Relaxed point defects in Ca3Pd13Sb2 (Cmmm)

Each is one defect in a periodic cell, named by the atoms that it adds and removes. Nearby atoms may have rearranged, and its site needn't be the most stable one. Unless it was free, the lattice is the bulk crystal's, which may come from another functional.

One interstitial H atom (Ca3HPd13Sb2), relaxed in r2SCAN with the lattice free:
19
Lattice="0 0 13.5818 -0.0349 9.0706 27.1636 -2.6989 -13.5952 -40.7454" pbc="T T T"
Pd -2.679 -10.534 -27.145
Pd -2.626 -7.578 -18.1
Pd -1.354 -6.801 -15.767
Pd -1.354 -6.801 -11.348
Pd -1.354 -6.801 -6.827
H -1.371 -2.266 -5.1
Pd -1.371 -2.266 -2.248
Ca -0.004 -0.003 -0.004
Pd -1.371 -2.266 2.269
Ca -0.004 -0.003 4.738
Pd -1.371 -2.266 6.749
Ca -0.004 -0.003 8.705
Sb -0.022 4.532 15.893
Pd -0.018 3.025 18.114
Pd -0.025 6.039 18.114
Pd -0.022 4.532 20.357
Pd -0.116 3.047 22.646
Sb -0.022 4.532 24.891
Pd -0.063 6.002 27.182
